Relaxed point defects in TaSnIr (F-43m)

Each is one defect in a periodic cell, named by the atoms that it adds and removes. Nearby atoms may have rearranged, and its site needn't be the most stable one. Unless it was free, the lattice is the bulk crystal's, which may come from another functional.

One interstitial Ir atom (Ir37Sn36Ta36, charge +3), relaxed in r2SCAN:
109
Lattice="0 -6.1934 12.3869 12.3869 0 6.1934 -6.1934 12.3869 0" pbc="T T T"
Ir -1.546 4.649 1.55
Ir 1.541 1.554 1.565
Sn -0.008 0.005 3.102
Ta 3.103 -0.002 3.096
Sn 6.192 0 3.095
Ta 0.009 3.105 3.088
Sn 3.109 3.1 3.089
Ta -3.098 6.197 3.094
Sn -0.001 6.205 3.092
Sn -3.089 9.284 3.097
Ta 0.001 9.292 3.096
Ir 1.556 -1.558 4.639
Ir 4.642 1.551 4.649
Ir 1.581 4.679 4.614
Ir 4.655 7.752 4.636
Ir 1.547 10.842 4.643
Ir -1.549 1.551 4.705
Ir -1.547 7.738 4.654
Ta 0.049 -0.051 6.146
Sn 0.077 3.176 6.117
Sn 3.095 0.008 6.196
Ta 6.194 -0.001 6.191
Sn 9.288 0.001 6.187
Ta 12.372 0.012 6.211
Ta 3.112 3.105 6.184
Sn 6.193 3.089 6.2
Ta 9.289 3.092 6.199
Sn -3.095 6.195 6.2
Ta 0.009 6.207 6.185
Sn 3.108 6.205 6.191
Ta 6.192 6.194 6.196
Ta -3.092 9.284 6.193
Sn -0.002 9.298 6.191
Ta 3.095 9.292 6.192
Sn 6.181 9.293 6.205
Ir 4.634 -1.541 7.739
Ir -1.547 1.549 7.742
Ir 1.491 1.55 7.742
Ir 7.751 1.548 7.748
Ir -1.549 4.591 7.742
Ir 4.64 4.639 7.74
Ir -4.647 7.742 7.747
Ir 1.54 7.734 7.734
Ir 7.748 7.746 7.737
Ir 4.637 10.848 7.752
Ta 0.007 -3.111 9.3
Sn 3.102 -3.102 9.289
Ta 3.11 -0.008 9.296
Sn 6.188 0 9.278
Ta 9.282 -0.009 9.279
Ta 0.051 3.146 9.339
Sn 3.097 3.088 9.285
Ta 6.191 3.097 9.286
Sn 9.298 3.094 9.29
Ta -3.105 6.203 9.299
Sn -0.004 6.19 9.284
Ta 3.101 6.194 9.29
Sn 6.186 6.2 9.283
Ta -0.011 9.274 9.276
Sn 3.093 9.278 9.279
Ta 6.193 9.286 9.288
Sn 0.076 -0.077 9.367
Sn -3.175 3.174 9.368
Ir 7.711 -1.579 10.808
Ir -1.549 1.55 10.78
Ir 4.647 1.546 10.837
Ir 1.558 4.651 10.846
Ir 7.733 4.655 10.831
Ir -1.553 7.727 10.832
Ir 4.643 7.748 10.845
Ir 1.579 -1.577 10.869
Ir -4.677 4.679 10.871
Sn 9.216 -0.08 12.311
Ta 9.242 3.147 12.339
Sn -0.003 -3.102 12.393
Ta 3.11 -3.111 12.4
Sn 6.185 -3.11 12.383
Ta 9.283 -3.113 12.381
Sn 12.382 -3.099 12.394
Sn -3.091 0.005 12.387
Ta 0.008 -0.006 12.399
Sn 3.102 0.001 12.392
Ta 6.186 -0.01 12.378
Ta -3.105 3.105 12.401
Sn -0.009 3.092 12.385
Ta 3.104 3.095 12.392
Sn 6.193 3.089 12.39
Sn -3.101 6.201 12.4
Ta 0.002 6.192 12.394
Sn 3.102 6.191 12.394
Ta 6.189 6.196 12.387
Ir 7.746 -4.64 13.934
Ir 4.661 -1.54 13.931
Ir 10.841 -1.494 13.938
Ir 7.801 1.549 13.933
Ir 1.543 1.553 13.924
Ir -1.549 4.642 13.931
Ir 4.651 4.637 13.937
Ta 6.194 -3.103 15.485
Sn 9.293 -3.097 15.477
Ta 9.242 -0.051 15.532
Ta 3.114 0.015 15.471
Sn 6.198 0.007 15.479
Sn 3.089 3.099 15.482
Ta 6.182 3.104 15.491
Ta 3.095 6.193 15.485
Sn 6.181 6.198 15.484
Ir 10.836 -4.633 17.028
Ir 7.735 -1.556 17.041

One interstitial Ta atom (Ir36Sn36Ta37, charge +4, atomic moments summing to 0.8 μB), relaxed in r2SCAN:
109
Lattice="0 -6.1934 12.3869 12.3869 0 6.1934 -6.1934 12.3869 0" pbc="T T T"
Sn -3.097 6.19 0.025
Ir 1.544 1.556 1.553
Ir -1.537 4.646 1.553
Sn -0.002 0.001 3.081
Ta 3.107 0.005 3.092
Sn 6.193 -0.001 3.096
Ta 0.003 3.092 3.073
Sn 3.104 3.098 3.09
Ta -3.093 6.2 3.1
Sn -0.007 6.203 3.104
Sn -3.09 9.286 3.108
Ta 0.002 9.294 3.104
Ir 1.558 -1.552 4.642
Ir 4.649 1.559 4.646
Ir 1.575 4.673 4.622
Ir 4.646 7.748 4.641
Ir 1.548 10.842 4.644
Ir -1.547 1.548 4.688
Ir -1.544 7.746 4.66
Ta 0.066 -0.068 6.128
Sn 0.076 3.179 6.109
Sn 3.123 0.004 6.19
Ta 6.206 0 6.19
Sn 9.294 -0.001 6.183
Ta 12.384 0 6.196
Ta 3.128 3.091 6.198
Sn 6.205 3.09 6.198
Ta 9.299 3.086 6.197
Sn -3.101 6.215 6.198
Ta -0.002 6.224 6.202
Sn 3.103 6.201 6.199
Ta 6.189 6.197 6.201
Ta -3.086 9.291 6.202
Sn 0.002 9.306 6.196
Ta 3.094 9.291 6.191
Sn 6.185 9.287 6.2
Ir 4.644 -1.536 7.744
Ir 1.512 1.538 7.731
Ir 7.756 1.548 7.743
Ir -1.558 4.613 7.737
Ir 4.647 4.637 7.736
Ir 1.541 7.74 7.736
Ir 7.747 7.75 7.745
Ir 4.64 10.844 7.745
Ta -1.522 1.575 7.768
Ir -4.646 7.745 7.754
Ta -0.002 -3.123 9.29
Sn 3.102 -3.089 9.286
Ta 3.126 0.005 9.285
Sn 6.2 0.005 9.281
Ta 9.29 -0.007 9.27
Sn 3.104 3.094 9.289
Ta 6.195 3.094 9.284
Sn 9.297 3.095 9.278
Ta -3.092 6.221 9.29
Sn -0.004 6.204 9.289
Ta 3.102 6.197 9.291
Sn 6.186 6.2 9.284
Ta -0.004 9.285 9.284
Sn 3.096 9.281 9.28
Ta 6.19 9.286 9.287
Sn 0.076 -0.086 9.368
Sn -3.186 3.175 9.367
Ta 0.064 3.165 9.356
Ir 7.715 -1.576 10.811
Ir -1.561 1.538 10.802
Ir 4.647 1.542 10.834
Ir 7.732 4.657 10.83
Ir -1.556 7.739 10.831
Ir 4.644 7.746 10.842
Ir 1.574 -1.567 10.865
Ir -4.67 4.672 10.866
Ir 1.569 4.667 10.861
Sn 9.217 -0.08 12.312
Ta 9.225 3.161 12.325
Sn -0.004 -3.103 12.383
Ta 3.101 -3.1 12.39
Sn 6.183 -3.105 12.385
Ta 9.284 -3.119 12.382
Ta -0.003 0.003 12.416
Sn 3.095 0.008 12.393
Ta 6.176 -0.007 12.382
Ta -3.092 3.091 12.418
Sn -0.008 3.095 12.396
Ta 3.098 3.096 12.395
Sn 6.177 3.09 12.387
Sn -3.094 6.2 12.395
Ta -0.001 6.197 12.395
Sn 3.106 6.197 12.401
Ta 6.186 6.194 12.391
Sn 6.191 9.274 12.391
Ir 7.74 -4.641 13.934
Ir 4.649 -1.542 13.928
Ir 10.839 -1.509 13.935
Ir 1.537 1.547 13.933
Ir 7.783 1.545 13.934
Ir -1.556 4.641 13.937
Ir 4.646 4.635 13.941
Ta 6.191 -3.103 15.477
Sn 9.292 -3.115 15.477
Ta 9.224 -0.068 15.547
Ta 3.098 0.003 15.481
Sn 6.176 0 15.481
Sn 3.082 3.094 15.484
Ta 6.163 3.089 15.483
Ta 3.093 6.187 15.485
Sn 6.185 6.187 15.478
Ir 10.844 -4.642 17.024
Ir 7.739 -1.554 17.039

One interstitial Ir atom (Ir37Sn36Ta36, charge +4, atomic moments summing to 0.7 μB), relaxed in r2SCAN:
109
Lattice="0 -6.1934 12.3869 12.3869 0 6.1934 -6.1934 12.3869 0" pbc="T T T"
Sn -3.093 6.198 0.001
Ir 1.542 1.557 1.562
Ir -1.547 4.65 1.552
Sn -0.005 0.007 3.099
Ta 3.105 -0.002 3.094
Ta 0.008 3.106 3.089
Sn 3.108 3.102 3.09
Ta -3.098 6.197 3.095
Sn -0.003 6.207 3.095
Sn -3.087 9.285 3.097
Ta 0.002 9.292 3.097
Ir 1.558 -1.558 4.638
Ir 4.642 1.551 4.649
Ir 1.578 4.68 4.616
Ir 4.655 7.751 4.637
Ir 1.55 10.841 4.643
Ir -1.549 1.551 4.705
Ir -1.546 7.738 4.655
Ta 0.053 -0.054 6.141
Sn 0.075 3.177 6.119
Sn 3.097 0.01 6.195
Ta 6.198 -0.002 6.189
Sn 9.29 0.003 6.183
Ta 12.376 0.01 6.209
Ta 3.11 3.105 6.185
Sn 6.193 3.089 6.201
Ta 9.288 3.092 6.2
Sn -3.094 6.195 6.201
Ta 0.008 6.208 6.188
Sn 3.108 6.206 6.193
Ta 6.19 6.192 6.199
Ta -3.089 9.283 6.193
Sn 0 9.3 6.191
Ta 3.097 9.29 6.191
Sn 6.182 9.294 6.204
Ir 4.637 -1.54 7.74
Ir -1.547 1.539 7.743
Ir 1.49 1.549 7.742
Ir 7.754 1.548 7.747
Ir -1.55 4.59 7.744
Ir 4.639 4.638 7.742
Ir -4.647 7.741 7.747
Ir 1.54 7.735 7.736
Ir 7.747 7.745 7.738
Ir 4.64 10.849 7.751
Ta 0.004 -3.12 9.296
Sn 3.101 -3.099 9.285
Ta 3.113 -0.005 9.293
Sn 6.192 0.005 9.279
Ta 9.287 -0.007 9.274
Ta 0.051 3.148 9.34
Sn 3.098 3.088 9.286
Ta 6.191 3.096 9.287
Sn 9.298 3.095 9.289
Ta -3.103 6.203 9.299
Sn -0.005 6.191 9.285
Ta 3.101 6.193 9.291
Sn 6.185 6.2 9.284
Ta -0.008 9.277 9.278
Sn 3.097 9.28 9.279
Ta 6.196 9.285 9.289
Sn 0.073 -0.069 9.366
Sn -3.174 3.174 9.367
Ir 7.714 -1.579 10.81
Ir -1.55 1.549 10.779
Ir 4.646 1.544 10.837
Ir 1.556 4.649 10.845
Ir 7.734 4.653 10.833
Ir -1.553 7.732 10.831
Ir 4.643 7.747 10.846
Ir 1.574 -1.575 10.866
Ir -4.674 4.679 10.87
Sn 9.218 -0.075 12.312
Ta 9.241 3.148 12.34
Sn -0.007 -3.1 12.392
Ta 3.106 -3.106 12.398
Sn 6.185 -3.107 12.386
Ta 9.285 -3.122 12.382
Sn 12.385 -3.099 12.393
Ta 0.002 -0.004 12.405
Sn 3.097 0.007 12.392
Ta 6.181 -0.008 12.38
Ta -3.105 3.103 12.402
Sn -0.009 3.093 12.386
Ta 3.103 3.094 12.392
Sn 6.19 3.089 12.39
Sn -3.098 6.204 12.399
Ta 0.002 6.191 12.392
Sn 3.102 6.188 12.394
Ta 6.189 6.193 12.388
Ir 7.746 -4.642 13.933
Ir 4.657 -1.539 13.93
Ir 10.841 -1.497 13.938
Ir 7.801 1.548 13.933
Ir 1.54 1.552 13.926
Ir -1.548 4.642 13.93
Ir 4.652 4.635 13.936
Sn 6.193 -6.193 15.482
Ta 6.192 -3.106 15.484
Sn 9.292 -3.099 15.478
Ta 9.236 -0.054 15.537
Ta 3.11 0.015 15.474
Sn 6.194 0.008 15.48
Sn 3.089 3.098 15.482
Ta 6.182 3.104 15.491
Ta 3.097 6.19 15.483
Sn 6.182 6.195 15.483
Ir 10.838 -4.635 17.026
Ir 7.733 -1.558 17.042

One Ta vacancy (Ir36Sn36Ta35, charge -5), relaxed in r2SCAN:
107
Lattice="0 -6.1934 12.3869 12.3869 0 6.1934 -6.1934 12.3869 0" pbc="T T T"
Ir -1.527 4.652 1.529
Ir 1.681 1.684 1.679
Sn 0.006 -0.005 2.91
Ta 3.095 0.021 3.091
Sn 6.186 0.007 3.101
Ta 0.029 3.094 3.084
Ta -3.093 6.194 3.08
Sn 0.004 6.194 3.096
Ta 3.11 6.23 3.115
Sn -3.109 9.3 3.085
Ta -0.002 9.306 3.099
Sn 3.159 3.17 3.162
Ir 1.537 -1.535 4.645
Ir -1.524 1.533 4.626
Ir -1.553 7.747 4.641
Ir 4.676 1.575 4.673
Ir 1.567 4.682 4.672
Ir 4.661 7.761 4.668
Ir 1.542 10.859 4.665
Ta 0.009 -0.005 6.146
Sn 3.114 -0.001 6.18
Ta 6.226 0.001 6.198
Sn 9.468 0.002 6.193
Ta -3.078 3.083 6.154
Sn 0.021 3.084 6.168
Ta 3.115 3.107 6.21
Sn 6.217 3.128 6.204
Ta 9.303 3.097 6.17
Sn -3.098 6.189 6.192
Ta -0.002 6.195 6.19
Sn 3.109 6.218 6.216
Ta 6.198 6.238 6.201
Ta -3.114 9.286 6.191
Sn -0.002 9.291 6.197
Ta 3.099 9.302 6.22
Sn 6.197 9.472 6.2
Ir 1.567 1.547 7.734
Ir 7.744 1.538 7.726
Ir -1.523 4.626 7.706
Ir -4.664 7.722 7.735
Ir 7.73 7.741 7.731
Ir 4.634 -1.559 7.75
Ir 4.648 4.653 7.761
Ir 1.512 7.716 7.762
Ir 4.512 10.705 7.875
Sn -3.032 3.033 9.217
Ta -0.022 -3.109 9.289
Sn 3.071 -3.117 9.298
Sn 0.01 -0.024 9.259
Ta 3.093 -0.017 9.293
Sn 6.193 -0.002 9.283
Ta 9.295 -0.022 9.274
Ta 0.017 3.079 9.278
Sn 3.102 3.09 9.296
Ta 6.211 3.092 9.286
Sn 9.31 3.088 9.265
Ta -3.11 6.166 9.291
Sn -0.026 6.17 9.302
Ta 3.086 6.175 9.307
Sn 6.194 6.205 9.307
Ta -0.039 9.271 9.302
Ta 6.171 9.294 9.288
Sn 3.023 9.223 9.352
Ir -4.514 4.51 10.705
Ir 1.534 -1.547 10.848
Ir -1.52 1.519 10.813
Ir 4.644 1.551 10.836
Ir 1.541 4.627 10.841
Ir 7.754 4.636 10.827
Ir 7.701 -1.561 10.852
Ir -1.567 7.719 10.854
Ir 4.62 7.714 10.869
Sn 9.289 -0.005 12.345
Sn 0 -3.274 12.383
Ta 3.082 -3.103 12.409
Sn 6.152 -3.097 12.39
Ta 9.27 -3.103 12.384
Sn -3.091 0.006 12.379
Ta 0.006 -0.034 12.385
Sn 3.089 -0.001 12.388
Ta 6.187 0.005 12.381
Ta -3.102 3.097 12.364
Sn -0.013 3.078 12.388
Ta 3.101 3.1 12.403
Sn 6.194 3.103 12.387
Sn -3.284 6.186 12.39
Ta -0.047 6.185 12.391
Sn 3.064 6.182 12.41
Ta 6.191 6.187 12.419
Sn 6.186 9.284 12.379
Ir 7.703 -4.63 13.921
Ir 4.66 -1.506 13.947
Ir 10.825 -1.533 13.896
Ir 7.756 1.535 13.893
Ir 1.558 1.56 13.947
Ir -1.549 4.657 13.922
Ir 4.656 4.661 13.936
Sn 9.227 -3.033 15.419
Ta 6.192 -3.078 15.489
Sn 6.198 0.04 15.483
Ta 9.296 0.001 15.463
Sn 3.104 3.121 15.502
Ta 6.216 3.11 15.488
Ta 3.097 6.215 15.495
Sn 6.19 6.192 15.661
Ir 10.709 -4.512 16.901
Ir 7.729 -1.508 17.017
